Relaxed crystal structures

Ca2In2O5 (Pnma), relaxed in r2SCAN:
{"group": "Pnma", "cell": {"a": 5.847, "b": 15.05, "c": 5.807}, "sites": [["Ca", "8d", 0.0603, 0.1105, 0.4831], ["In", "4a", 0, 0, 0], ["In", "4c", 0.0748, 0.25, 0.9545], ["O", "4c", 0.4273, 0.25, 0.8801], ["O", "8d", 0.054, 0.6399, 0.8888], ["O", "8d", 0.1995, 0.5298, 0.3038]]}

CaSi2O5 (Pbam), relaxed in r2SCAN:
{"group": "Pbam", "cell": {"a": 7.055, "b": 7.929, "c": 5.451}, "sites": [["Ca", "4g", 0.1366, 0.1669, 0], ["Si", "4f", 0, 0.5, 0.2476], ["Si", "4h", 0.3913, 0.3567, 0.5], ["O", "4e", 0, 0, 0.298], ["O", "4g", 0.1513, 0.4484, 0], ["O", "4h", 0.162, 0.4317, 0.5], ["O", "8i", 0.4009, 0.2067, 0.271]]}

Ca4As6O19 (I23), relaxed in r2SCAN:
{"group": "I23", "cell": {"a": 8.687}, "sites": [["Ca", "8c", 0.148, 0.148, 0.148], ["As", "12e", 0.1593, 0, 0.5], ["O", "2a", 0, 0, 0], ["O", "12d", 0.3595, 0, 0], ["O", "24f", 0.2866, -0.0104, 0.3376]]}

CaAs2O6 (R3), relaxed in r2SCAN:
{"group": "R3", "cell": {"a": 12.38, "c": 7.502}, "sites": [["Ca", "9b", 0.7403, 0.8687, 0.8733], ["As", "9b", 0.0621, 0.2752, 0.4335], ["As", "9b", 0.2705, 0.39, 0.2253], ["O", "9b", 0.7571, 0.8796, 0.2343], ["O", "9b", 0.2386, 0.1185, 0.7604], ["O", "9b", 0.9157, 0.136, 0.3983], ["O", "9b", 0.311, 0.3186, 0.0454], ["O", "9b", 0.0751, 0.8727, 0.5768], ["O", "9b", 0.6997, 0.6706, 0.9722]]}

Ca4As6O19 (I23), relaxed in HSEsol:
{"group": "I23", "cell": {"a": 8.607}, "sites": [["Ca", "8c", 0.1478, 0.1478, 0.1478], ["As", "12e", 0.1593, 0, 0.5], ["O", "2a", 0, 0, 0], ["O", "12d", 0.36, 0, 0], ["O", "24f", 0.2871, -0.009, 0.3381]]}

Ca2Hf5O12 (P-1), relaxed in r2SCAN:
{"group": "P-1", "cell": {"a": 6.38, "b": 6.183, "c": 6.295, "alpha": 98.86, "beta": 99.08, "gamma": 100.31}, "sites": [["Hf", "1a", 0, 0, 0], ["Ca", "2i", 0.6078, 0.3008, 0.1293], ["Hf", "2i", 0.1394, 0.6076, 0.3089], ["Hf", "2i", 0.3316, 0.1483, 0.6031], ["O", "2i", 0.2979, 0.0802, 0.9032], ["O", "2i", 0.9718, 0.3268, 0.0849], ["O", "2i", 0.1196, 0.9478, 0.3144], ["O", "2i", 0.5896, 0.1759, 0.4376], ["O", "2i", 0.4194, 0.588, 0.2039], ["O", "2i", 0.1608, 0.4016, 0.5565]]}

Ca2Ti5O12 (P-1), relaxed in r2SCAN:
{"group": "P-1", "cell": {"a": 6.199, "b": 5.665, "c": 6.257, "alpha": 99.04, "beta": 97.92, "gamma": 101.37}, "sites": [["Ti", "1a", 0, 0, 0], ["Ca", "2i", 0.6285, 0.3051, 0.1138], ["Ti", "2i", 0.1563, 0.6051, 0.3407], ["Ti", "2i", 0.3407, 0.1502, 0.5984], ["O", "2i", 0.2815, 0.088, 0.8822], ["O", "2i", 1.0131, 0.3348, 0.1287], ["O", "2i", 0.151, 0.9331, 0.2849], ["O", "2i", 0.5888, 0.1756, 0.4255], ["O", "2i", 0.4251, 0.5875, 0.2264], ["O", "2i", 0.153, 0.3838, 0.5641]]}

CaGeO3 (R-3c), relaxed in r2SCAN:
{"group": "R-3c", "cell": {"a": 5.297, "c": 12.79}, "sites": [["Ca", "6a", 0, 0, 0.25], ["Ge", "6b", 0, 0, 0], ["O", "18e", 0.5609, 0, 0.25]]}

CaGeO3 (I41/a), relaxed in r2SCAN:
{"group": "I4_1/a", "origin": 2, "cell": {"a": 12.519, "c": 12.363}, "sites": [["Ca", "8c", 0, 0, 0], ["Ca", "8e", 0, 0.25, 0.373], ["Ca", "16f", 0.1244, 0.0034, 0.2473], ["Ge", "4a", 0, 0.25, 0.125], ["Ge", "4b", 0, 0.25, 0.625], ["Ge", "8d", 0, 0, 0.5], ["Ge", "16f", 0.1266, 0.0148, 0.7429], ["O", "16f", 0.0305, 0.0666, 0.8291], ["O", "16f", 0.0406, 0.1468, 0.5346], ["O", "16f", 0.0423, 0.4569, 0.3606], ["O", "16f", 0.0677, 0.3332, 0.033], ["O", "16f", 0.1391, 0.4739, 0.5563], ["O", "16f", 0.1717, 0.0384, 0.0503]]}
